Relaxed structures from a DFT study of an ordered monolayer of the alkene C8H7F9 (Si-H* + R-CH=CH2 → Si-CH2CH2R*, R = 1H,1H,2H,2H-perfluorohexyl) on Si(100)-(2×1), with one H on each dimer atom

They can include metastable forms, forms that only their symmetry keeps from distorting, and reference structures, such as a clean host or a free molecule. Many lattices were held, and may come from another functional. Learned potentials proposed many of the starting structures, and made any amorphous part.

A free molecule (8 C, 9 F and 7 H atoms), relaxed in rev-vdW-DF2:
24
pbc="F F F"
C -0.161 -0.447 -4.559
C -0.646 0.215 -3.506
C 0.158 0.624 -2.308
C -0.366 -0.062 -1.034
C 0.363 0.401 0.209
F 1.714 0.11 0.127
F 0.255 1.772 0.351
C -0.174 -0.25 1.52
F -0.242 -1.607 1.33
F -1.451 0.212 1.727
C 0.666 0.001 2.815
F 1.783 -0.782 2.771
F 1.049 1.309 2.879
C -0.081 -0.329 4.149
F -1.066 0.561 4.392
F -0.613 -1.573 4.108
F 0.805 -0.272 5.171
H 0.892 -0.736 -4.616
H -0.796 -0.718 -5.404
H -1.709 0.486 -3.487
H 0.097 1.718 -2.173
H 1.219 0.368 -2.458
H -1.438 0.153 -0.891
H -0.256 -1.154 -1.113

A free molecule (8 C, 9 F and 7 H atoms), relaxed in rev-vdW-DF2:
24
pbc="F F F"
C 1.12 0.016 -3.909
C -0.192 -0.066 -3.679
C -0.872 -0.099 -2.341
C 0.083 -0.009 -1.152
C -0.655 -0.026 0.167
F -1.422 -1.171 0.279
F -1.521 1.051 0.264
C 0.29 0.029 1.404
F 1.186 1.052 1.216
F 0.998 -1.148 1.448
C -0.398 0.254 2.789
F -0.746 1.569 2.896
F -1.528 -0.507 2.879
C 0.497 -0.1 4.02
F 1.716 0.479 3.909
F 0.657 -1.436 4.137
F -0.097 0.359 5.145
H 1.858 0.071 -3.106
H 1.511 0.033 -4.926
H -0.874 -0.118 -4.535
H -1.473 -1.022 -2.267
H -1.602 0.729 -2.291
H 0.789 -0.856 -1.15
H 0.676 0.917 -1.197

A slab (16 C, 18 F, 26 H and 28 Si atoms), relaxed in rev-vdW-DF2 with the first 16 atoms held:
88
Lattice="5.4358 -5.4358 0 5.4358 5.4358 0 0 0 42" pbc="T T F"
H 3.521 -1.914 1
H 4.632 -0.804 1
H 0.806 0.806 1.005
H 6.239 0.804 1
H 1.912 1.912 1.005
H 7.35 1.914 1
H 3.524 3.523 1.005
H 4.63 4.63 1.005
Si 2.718 -2.718 1.928
Si 0 0 1.928
Si 5.436 0 1.928
Si 2.718 2.718 1.928
Si 4.077 -4.077 3.287
Si 1.359 -1.359 3.287
Si 6.795 -1.359 3.287
Si 4.077 1.359 3.287
Si 5.415 -2.691 4.653
Si 2.747 -0.018 4.659
Si 8.126 0.018 4.662
Si 5.455 2.691 4.661
Si 6.804 -4.06 5.942
Si 4.064 4.063 5.954
Si 4.088 -1.356 6.105
Si 6.786 1.352 6.116
Si 5.436 -5.429 7.238
Si 8.145 -2.718 7.319
Si 2.723 -2.715 7.497
Si 5.435 -0.01 7.545
Si 4.154 -4.153 8.737
Si 1.286 -1.274 8.726
Si 6.875 -1.418 8.841
Si 3.979 1.396 8.814
Si 4.94 3.227 9.949
Si 5.925 -3.243 10.011
Si 8.71 -0.486 10.03
Si 2.182 0.457 10.058
H 5.481 -2.876 11.407
H 7.543 1.912 11.436
H 5.324 2.929 11.374
H 3.074 -1.23 11.609
C 2.596 -0.249 11.792
C 8.62 0.06 11.852
H 9.634 0.456 12.068
H 4.436 0.822 12.103
H 6.569 0.633 12.17
C 7.566 1.11 12.199
H 7.881 -2.981 12.25
H 1.638 -0.468 12.303
H 8.495 -0.82 12.502
C 3.513 0.61 12.669
C 2.906 1.944 13.115
H 3.203 -2.98 13.521
H 3.712 2.601 13.475
H 6.146 3.136 13.479
H 3.822 0.033 13.559
C 7.817 1.721 13.584
F 6.004 -1.687 13.803
H 6.428 -4.229 13.919
C 1.874 1.787 14.239
C 6.558 2.373 14.163
H 8.152 0.931 14.276
H 5.782 1.606 14.317
C 6.814 -2.31 14.749
F 7.871 -1.448 14.97
H 2.328 1.249 15.086
F 2.243 -1.305 15.305
C 6.835 3.041 15.49
F 5.068 4.611 15.461
F 4.871 -3.136 15.798
F 4.763 -0.384 15.899
C 6.002 -2.413 16.075
F 4.624 2.563 16.224
C 5.56 3.569 16.214
F 7.478 2.177 16.343
C 5.587 -1.071 16.754
F 6.754 -3.113 16.983
F 6.694 -0.312 16.987
F 1.284 -0.426 17.718
F 9.468 0.314 17.692
C 5.743 4.054 17.687
F 3.798 -2.038 18.057
C 4.852 -1.202 18.13
F 8.915 -1.686 18.423
C 9.908 -0.772 18.363
F 4.412 0.026 18.492
F 6.126 2.996 18.46
F 5.704 -1.652 19.077
F 10.23 -0.398 19.622

A slab (16 C, 18 F, 26 H and 28 Si atoms), relaxed in rev-vdW-DF2 with the first 16 atoms held:
88
Lattice="5.4358 -5.4358 0 5.4358 5.4358 0 0 0 42" pbc="T T F"
H 3.521 -1.914 1
H 4.632 -0.804 1
H 0.806 0.806 1.005
H 6.239 0.804 1
H 1.912 1.912 1.005
H 7.35 1.914 1
H 3.524 3.523 1.005
H 4.63 4.63 1.005
Si 2.718 -2.718 1.928
Si 0 0 1.928
Si 5.436 0 1.928
Si 2.718 2.718 1.928
Si 4.077 -4.077 3.287
Si 1.359 -1.359 3.287
Si 6.795 -1.359 3.287
Si 4.077 1.359 3.287
Si 5.406 -2.694 4.656
Si 2.743 -0.02 4.663
Si 8.133 0.026 4.657
Si 5.459 2.69 4.659
Si 6.79 -4.071 5.945
Si 4.079 4.078 5.943
Si 4.077 -1.362 6.115
Si 6.797 1.356 6.113
Si 8.126 -2.685 7.27
Si 0.02 -0.019 7.274
Si 5.441 -0.006 7.526
Si 8.156 2.712 7.528
Si 3.98 1.446 8.722
Si 6.868 -1.423 8.828
Si 1.301 -1.284 8.807
Si 9.588 1.249 8.755
Si 5.936 -3.259 10.004
Si 2.265 0.508 10.037
Si 4.902 3.205 9.983
Si 8.658 -0.483 10.081
H 5.494 -2.888 11.399
H 5.241 2.695 11.361
H 3.885 -0.503 11.618
C 2.906 -0.003 11.766
C 8.36 0.225 11.844
H 7.16 3.632 11.826
H 7.329 0.631 11.885
H 9.029 1.104 11.891
H 3.104 0.905 12.366
C 1.931 -0.938 12.48
H 0.961 -0.42 12.614
H 7.199 -2.269 12.675
H 9.506 -1.322 12.869
C 8.631 -0.674 13.061
C 7.437 -1.537 13.467
H 6.546 -0.893 13.582
H 3.298 -2.113 13.684
C 2.411 -1.47 13.829
H 6.33 2.397 13.806
H 8.907 -0.033 13.915
F 6.102 -3.991 14.429
H 2.719 -0.642 14.488
C 6.717 3.17 14.494
H 3.097 2.445 14.68
H 5.881 3.842 14.746
C 7.713 -2.261 14.789
C 6.503 -2.998 15.321
F 5.43 -2.143 15.458
F 8.122 1.514 15.455
H 8.023 -1.535 15.559
F 5.483 0.809 15.647
C 7.164 2.474 15.758
F 2.334 0.832 16.5
C 6.01 1.745 16.511
F 2.309 -2.068 16.624
F 10.561 0.038 16.572
C 6.772 -3.68 16.699
F 5.028 2.664 16.785
C 5.574 -4.396 17.394
F 4.566 -3.504 17.595
F 7.239 -2.724 17.563
F 7.323 0.069 17.583
F 4.601 -0.591 17.801
C 6.384 1.028 17.847
C 5.199 0.326 18.589
F 1.498 -0.445 18.735
F 6.912 1.938 18.713
C 0.449 0.401 18.791
F 4.278 1.233 18.988
F 10.228 -0.292 19.191
F 6.145 -4.073 19.703
F 5.691 -0.298 19.683

A slab (16 C, 18 F, 26 H and 28 Si atoms), relaxed in rev-vdW-DF2 with the first 16 atoms held:
88
Lattice="5.4358 -5.4358 0 5.4358 5.4358 0 0 0 42" pbc="T T F"
H 3.521 -1.914 1
H 4.632 -0.804 1
H 0.806 0.806 1.005
H 6.239 0.804 1
H 1.912 1.912 1.005
H 7.35 1.914 1
H 3.524 3.523 1.005
H 4.63 4.63 1.005
Si 2.718 -2.718 1.928
Si 0 0 1.928
Si 5.436 0 1.928
Si 2.718 2.718 1.928
Si 4.077 -4.077 3.287
Si 1.359 -1.359 3.287
Si 6.795 -1.359 3.287
Si 4.077 1.359 3.287
Si 5.41 -2.696 4.654
Si 2.74 -0.025 4.659
Si 8.132 0.025 4.661
Si 5.461 2.695 4.663
Si 6.786 -4.08 5.943
Si 9.516 -1.354 5.951
Si 4.077 -1.364 6.107
Si 6.8 1.36 6.119
Si 5.436 -5.433 7.292
Si 8.144 -2.716 7.262
Si 2.727 -2.717 7.534
Si 5.436 -0.01 7.516
Si 3.982 1.419 8.747
Si 6.879 -1.432 8.779
Si 1.297 -1.276 8.791
Si 9.588 1.281 8.806
Si 5.962 -3.225 10.024
Si 8.671 -0.526 10.033
Si 4.916 3.21 9.966
Si 2.245 0.489 10.059
H 5.546 -2.781 11.408
H 3.608 -0.972 11.438
H 6.178 0.393 11.435
H 5.212 2.854 11.398
H 7.31 1.745 11.488
C 2.984 -0.101 11.722
C 8.224 -0.178 11.853
C 7.051 0.794 11.99
H 3.688 0.678 12.074
H 7.997 -1.155 12.321
H 9.119 0.212 12.373
H 1.256 -1.181 12.505
C 2.033 -0.484 12.863
H 5.912 -4.378 12.999
C 6.624 1.111 13.426
H 5.784 1.826 13.392
C 1.389 0.743 13.533
H 2.092 1.593 13.456
H 2.609 -1.038 13.626
H 5.555 -0.794 13.594
H 7.444 1.615 13.966
C 6.196 -0.138 14.212
H 7.071 -0.726 14.531
F 5.199 4.042 14.612
F 9.581 0.522 14.977
C 1.094 0.561 15.026
F 4.222 0.879 15.06
C 5.272 5.224 15.333
C 5.401 0.245 15.442
H 6.424 -3.9 15.523
H 1.934 0.046 15.513
F 4.052 -1.694 15.622
F 6.093 1.146 16.217
C 4.98 -0.969 16.336
F 6.071 -1.778 16.534
F 3.447 3.247 16.558
C 5.173 4.864 16.848
F 6.153 3.944 17.112
F 8.305 -0.152 17.246
C 9.249 -1.134 17.35
F 5.445 -4.874 17.571
F 3.313 0.194 17.576
C 4.393 -0.632 17.742
F 3.116 -2.683 17.911
F 5.339 0.018 18.478
C 3.929 -1.857 18.603
C 9.223 -1.625 18.833
F 5 -2.556 19.034
F 4.647 2.792 19.033
F 7.972 -2.053 19.119
F 3.255 -1.389 19.679
F 9.538 -0.613 19.672

A slab (16 C, 18 F, 32 H and 42 Si atoms), relaxed in rev-vdW-DF2 with the first 24 atoms held:
108
Lattice="5.4358 -5.4358 0 8.1536 8.1536 0 0 0 42" pbc="T T F"
H 3.521 -1.914 1
H 4.632 -0.804 1
H 0.806 0.806 1.005
H 6.239 0.804 1
H 1.912 1.912 1.005
H 7.35 1.914 1
H 3.524 3.523 1.005
H 8.957 3.521 1
H 4.63 4.63 1.005
H 10.068 4.632 1
H 6.241 6.241 1.005
H 7.348 7.348 1.005
Si 2.718 -2.718 1.928
Si 0 0 1.928
Si 5.436 0 1.928
Si 2.718 2.718 1.928
Si 8.154 2.718 1.928
Si 5.436 5.436 1.928
Si 4.077 -4.077 3.287
Si 1.359 -1.359 3.287
Si 6.795 -1.359 3.287
Si 4.077 1.359 3.287
Si 9.513 1.359 3.287
Si 6.795 4.077 3.287
Si 5.417 -2.696 4.662
Si 2.744 -0.024 4.652
Si 8.128 0.024 4.66
Si 5.458 2.698 4.658
Si 10.847 2.742 4.655
Si 8.173 5.411 4.652
Si 9.511 -1.359 5.949
Si 1.374 1.359 5.948
Si 6.794 6.793 5.939
Si 4.076 -1.355 6.106
Si 6.79 1.362 6.111
Si 9.505 4.076 6.101
Si 0.012 -0.011 7.26
Si 10.863 0.01 7.274
Si 2.734 2.711 7.291
Si 5.422 0.012 7.521
Si 8.146 2.726 7.52
Si 10.858 5.441 7.503
Si 12.292 3.994 8.727
Si 6.853 -1.433 8.756
Si 1.288 -1.283 8.785
Si 9.574 1.288 8.784
Si 4.008 1.431 8.823
Si 6.702 4.155 8.773
Si 5.924 -3.242 9.946
Si 8.65 -0.532 9.981
Si 2.19 0.512 10.032
Si 11.381 2.225 9.988
Si 7.645 5.942 10.006
Si 4.938 3.234 10.055
H 7.445 2.345 11.193
H 5.551 -2.921 11.363
H 4.627 -0.376 11.447
H 8.276 -0.214 11.404
H 11.019 2.681 11.372
H 8.03 5.565 11.414
H 3.556 -1.719 11.862
C 2.582 0.217 11.875
C 5.499 3.06 11.875
C 3.8 -0.672 12.126
C 6.79 2.255 12.084
H 6.548 1.179 12.164
H 5.653 4.105 12.209
H 2.744 1.221 12.315
H 1.684 -0.192 12.374
H 9.323 1.66 12.514
H 4.676 2.669 12.5
H 6.316 -1.202 12.993
H 7.882 3.771 13.151
C 7.596 2.716 13.305
F 11.469 0.951 13.428
C 8.854 1.858 13.491
H 5.315 -2.53 13.615
C 4.305 -0.6 13.57
C 5.556 -1.464 13.751
H 4.539 0.45 13.819
F 10.365 3.687 13.757
H 8.605 0.882 13.939
F 13 2.996 14.017
H 6.976 2.681 14.215
F 8.386 -1.675 14.277
H 3.514 -0.925 14.268
C 9.907 2.515 14.352
C 11.154 1.601 14.601
F 8.42 5.847 14.755
F 7.225 -3.446 14.95
C 6.197 -1.311 15.111
C 12.45 2.328 15.084
C 7.513 -2.137 15.243
F 6.525 0.017 15.356
F 10.806 0.646 15.518
F 9.404 2.87 15.586
F 4.973 2.734 15.718
C 8.126 6.821 15.65
F 1.094 -0.607 15.873
F 5.332 -1.704 16.109
F 12.139 3.234 16.054
C 8.254 -2.098 16.614
F 3.763 1.125 16.606
C 4.092 2.431 16.704
F 7.745 6.254 16.811
F 8.648 -0.816 16.868
F 7.406 -2.509 17.601
F 4.692 2.639 17.895

A slab (16 C, 18 F, 32 H and 42 Si atoms), relaxed in rev-vdW-DF2 with the first 24 atoms held:
108
Lattice="0 10.8715 0 -8.1537 2.7179 0 0 0 42" pbc="T T F"
H -3.522 1.914 1
H -7.348 3.524 1.005
H -1.914 3.522 1
H -6.242 4.63 1.005
H -0.804 4.632 1
H -4.63 6.241 1.005
H -3.524 7.348 1.005
H -7.35 8.957 1
H -1.912 8.959 1.005
H -6.239 10.068 1
H -0.806 10.066 1.005
H -4.632 11.675 1
Si 0 0 1.928
Si -2.718 2.718 1.928
Si -5.436 5.436 1.928
Si 0 5.436 1.928
Si -2.718 8.154 1.928
Si -5.436 10.872 1.928
Si -1.359 1.359 3.287
Si -4.077 4.077 3.287
Si -6.795 6.795 3.287
Si -1.359 6.795 3.287
Si -4.077 9.513 3.287
Si -6.795 12.231 3.287
Si -2.744 10.898 4.648
Si -5.414 2.696 4.653
Si -0.022 2.742 4.655
Si -2.692 5.409 4.653
Si -5.458 8.174 4.652
Si -8.129 10.848 4.651
Si -6.791 4.081 5.939
Si -4.075 6.791 5.934
Si -1.361 9.516 5.924
Si -4.076 1.361 6.099
Si -1.357 4.076 6.106
Si -6.794 9.51 6.097
Si -0.011 0.005 7.249
Si -2.717 8.158 7.246
Si -5.427 5.435 7.269
Si -2.723 2.719 7.514
Si 0.001 5.441 7.512
Si -5.435 10.87 7.501
Si -1.442 6.882 8.748
Si -3.995 9.436 8.749
Si -6.891 12.296 8.733
Si -1.287 1.284 8.762
Si -4.148 4.153 8.78
Si -6.708 6.727 8.762
Si -5.962 3.206 9.967
Si -7.648 4.937 9.978
Si -3.187 5.921 10.028
Si -4.906 7.644 9.987
Si -0.478 8.635 10.018
Si -2.205 10.354 9.983
H -5.634 2.784 11.376
H -8.013 5.334 11.382
H -5.312 8.086 11.369
H -2.644 10.763 11.369
H -1.606 4.746 11.474
C -2.49 5.366 11.725
H -8.113 9.694 11.787
C -8.077 10.797 11.775
H -7.013 11.066 11.91
H -3.735 3.643 12.161
H -2.087 6.256 12.238
H -5.319 5.57 12.319
H -0.347 10.726 12.38
C -3.408 4.569 12.663
H -1.833 8.677 12.656
C -0.758 8.666 12.926
C -4.644 5.327 13.161
H -3.858 7.364 13.176
C -0.319 10.087 13.282
H -2.816 4.246 13.536
F -0.915 2.038 13.56
H -7.422 12.787 13.624
H -5.216 4.676 13.843
F -6.45 7.569 13.75
H -0.673 8.025 13.821
C -4.254 6.621 13.886
H -2.266 10.693 14.039
C -1.213 10.692 14.366
F -4.318 9.377 14.469
H -3.467 6.421 14.633
C -5.411 7.262 14.618
C -0.842 1.248 14.696
F -6.724 10.17 14.849
F -3.025 2.01 15.206
F -7.696 4.05 15.16
F -0.995 4.109 15.264
C -5.022 8.584 15.347
H -1.156 10.1 15.294
F -5.92 6.406 15.571
C -1.773 1.895 15.764
C -6.21 9.444 15.891
C -1.349 3.296 16.308
F -3.482 4.424 16.309
F -4.183 8.27 16.386
F -7.193 8.644 16.389
F -4.743 11.181 16.649
F -1.858 1.045 16.836
C -5.828 10.46 17.014
F -0.279 3.147 17.136
C -2.457 4.052 17.113
F -6.865 11.31 17.209
F -1.917 5.171 17.649
F -2.944 3.283 18.11
F -5.569 9.827 18.176

A slab (18 H and 42 Si atoms), relaxed in rev-vdW-DF2 with the first 24 atoms held:
60
Lattice="0 10.8715 0 -8.1537 2.7179 0 0 0 42" pbc="T T F"
H -3.522 1.914 1
H -7.348 3.524 1.005
H -1.914 3.521 1
H -6.242 4.63 1.005
H -0.804 4.632 1
H -4.63 6.241 1.005
H -3.524 7.348 1.005
H -7.35 8.957 1
H -1.912 8.959 1.005
H -6.24 10.068 1
H -0.806 10.066 1.005
H -4.632 11.675 1
Si 0 0 1.928
Si -2.718 2.718 1.928
Si -5.436 5.436 1.928
Si 0 5.436 1.928
Si -2.718 8.154 1.928
Si -5.436 10.872 1.928
Si -1.359 1.359 3.287
Si -4.077 4.077 3.287
Si -6.795 6.795 3.287
Si -1.359 6.795 3.287
Si -4.077 9.513 3.287
Si -6.795 12.23 3.287
Si -5.413 2.694 4.653
Si -0.023 2.742 4.652
Si -2.696 5.414 4.653
Si -5.459 8.177 4.653
Si -8.13 10.848 4.653
Si -2.74 10.894 4.653
Si -6.794 4.077 5.936
Si -4.079 6.795 5.939
Si -1.359 9.511 5.937
Si -1.36 4.078 6.099
Si -6.795 9.514 6.101
Si -4.078 12.229 6.099
Si 0.001 0 7.259
Si -5.437 5.435 7.261
Si -2.718 8.154 7.263
Si -2.716 2.715 7.507
Si 0 5.435 7.509
Si -5.435 10.871 7.511
Si -1.281 1.285 8.759
Si -4.151 4.149 8.758
Si -6.719 6.72 8.761
Si -1.433 6.869 8.761
Si -4.001 9.439 8.762
Si -6.873 12.305 8.759
Si -5.94 3.221 9.988
Si -7.649 4.93 9.99
Si -3.223 5.939 9.987
Si -4.929 7.647 9.989
Si -0.505 8.658 9.992
Si -2.21 10.368 9.988
H -5.557 2.833 11.391
H -8.029 5.315 11.394
H -2.836 5.558 11.39
H -5.313 8.03 11.392
H -0.12 8.277 11.395
H -2.599 10.747 11.392

A slab (16 C, 18 F, 32 H and 42 Si atoms), relaxed in rev-vdW-DF2 with the first 24 atoms held:
108
Lattice="5.4358 -5.4358 0 8.1536 8.1536 0 0 0 42" pbc="T T F"
H 3.521 -1.914 1
H 4.632 -0.804 1
H 0.806 0.806 1.005
H 6.239 0.804 1
H 1.912 1.912 1.005
H 7.35 1.914 1
H 3.524 3.523 1.005
H 8.957 3.521 1
H 4.63 4.63 1.005
H 10.068 4.632 1
H 6.241 6.241 1.005
H 7.348 7.348 1.005
Si 2.718 -2.718 1.928
Si 0 0 1.928
Si 5.436 0 1.928
Si 2.718 2.718 1.928
Si 8.154 2.718 1.928
Si 5.436 5.436 1.928
Si 4.077 -4.077 3.287
Si 1.359 -1.359 3.287
Si 6.795 -1.359 3.287
Si 4.077 1.359 3.287
Si 9.513 1.359 3.287
Si 6.795 4.077 3.287
Si 5.414 -2.699 4.66
Si 2.742 -0.028 4.652
Si 8.127 0.027 4.653
Si 5.458 2.697 4.658
Si 10.852 2.741 4.659
Si 8.178 5.412 4.658
Si 9.51 -1.35 5.939
Si 1.366 1.351 5.944
Si 6.801 6.797 5.95
Si 4.071 -1.362 6.106
Si 6.792 1.358 6.109
Si 9.513 4.076 6.109
Si 0.02 -0.011 7.285
Si 10.86 0.014 7.27
Si 2.722 2.72 7.262
Si 5.422 0.002 7.512
Si 8.145 2.726 7.517
Si 10.87 5.432 7.525
Si 6.848 -1.45 8.751
Si 1.295 -1.293 8.809
Si 9.573 1.292 8.782
Si 3.996 1.44 8.772
Si 12.312 3.992 8.769
Si 6.694 4.15 8.762
Si 5.959 -3.254 9.996
Si 8.64 -0.532 9.961
Si 2.249 0.488 10.046
Si 11.376 2.215 10.006
Si 4.916 3.231 10.023
Si 7.633 5.924 10.01
H 7.387 2.307 11.229
H 5.581 -2.854 11.396
H 8.266 -0.23 11.384
H 11.009 2.645 11.4
H 7.983 5.512 11.416
H 4.027 -0.068 11.619
C 2.946 0.098 11.787
C 5.43 3.025 11.85
H 2.406 -2.004 11.977
H 6.405 1.092 12.048
C 6.678 2.164 12.07
H 5.625 4.059 12.197
H 2.87 1.027 12.385
H 4.576 2.661 12.447
H 9.208 1.595 12.536
C 2.341 -1.072 12.571
H 1.264 -0.89 12.739
H 5.02 -1.163 13.047
H 7.679 3.576 13.347
C 7.418 2.504 13.369
H 4.496 -2.809 13.461
F 11.355 0.852 13.494
C 8.694 1.665 13.508
C 4.469 -1.757 13.794
H 8.465 0.636 13.829
F 7.299 -1.61 13.888
C 3.02 -1.277 13.935
F 10.151 3.483 14.001
H 6.762 2.351 14.242
F 12.812 2.785 14.377
H 2.457 -2.016 14.524
H 2.993 -0.328 14.495
C 9.687 2.257 14.476
C 10.942 1.357 14.707
F 6.665 -3.539 14.776
C 6.702 -2.185 14.992
C 5.241 -1.654 15.087
F 4.096 2.632 15.079
F 8.14 5.586 15.115
C 12.168 2.073 15.355
F 5.336 -0.329 15.494
F 10.579 0.294 15.49
F 9.117 2.496 15.707
C 7.783 6.552 16
F 4.607 -2.346 16.095
C 7.619 -1.898 16.226
F 8.012 -0.592 16.181
C 3.47 2.649 16.287
F 11.752 2.934 16.325
F 8.884 7.267 16.327
F 3.159 1.383 16.634
F 7.302 5.97 17.115
F 4.322 3.153 17.202
F 6.931 -2.107 17.384

A slab (18 H and 42 Si atoms), relaxed in rev-vdW-DF2 with the first 24 atoms held:
60
Lattice="5.4358 -5.4358 0 8.1536 8.1536 0 0 0 42" pbc="T T F"
H 3.521 -1.914 1
H 4.632 -0.804 1
H 0.806 0.806 1.005
H 6.239 0.804 1
H 1.912 1.912 1.005
H 7.35 1.914 1
H 3.524 3.523 1.005
H 8.957 3.521 1
H 4.63 4.63 1.005
H 10.068 4.632 1
H 6.241 6.241 1.005
H 7.348 7.348 1.005
Si 2.718 -2.718 1.928
Si 0 0 1.928
Si 5.436 0 1.928
Si 2.718 2.718 1.928
Si 8.154 2.718 1.928
Si 5.436 5.436 1.928
Si 4.077 -4.077 3.287
Si 1.359 -1.359 3.287
Si 6.795 -1.359 3.287
Si 4.077 1.359 3.287
Si 9.513 1.359 3.287
Si 6.795 4.077 3.287
Si 5.412 -2.695 4.657
Si 2.742 -0.024 4.656
Si 8.13 0.024 4.656
Si 5.46 2.694 4.656
Si 10.848 2.742 4.656
Si 8.177 5.412 4.656
Si 1.36 1.358 5.943
Si 4.077 4.077 5.943
Si 6.794 6.794 5.942
Si 4.077 -1.358 6.108
Si 6.794 1.359 6.109
Si 9.512 4.077 6.108
Si 0.001 -0.002 7.27
Si 2.719 2.717 7.271
Si 5.435 5.436 7.271
Si 2.718 -2.718 7.519
Si 5.436 0 7.519
Si 8.154 2.718 7.519
Si 4.155 -4.154 8.772
Si 6.872 -1.436 8.774
Si 1.282 -1.282 8.775
Si 9.589 1.282 8.775
Si 4.001 1.436 8.775
Si 6.718 4.154 8.774
Si 5.941 -3.224 10.007
Si 8.659 -0.506 10.008
Si 2.213 0.505 10.008
Si 11.377 2.213 10.007
Si 4.931 3.223 10.008
Si 7.649 5.94 10.008
H 5.552 -2.837 11.408
H 8.272 -0.121 11.41
H 2.6 0.118 11.409
H 10.991 2.602 11.409
H 5.319 2.837 11.41
H 8.035 5.553 11.41
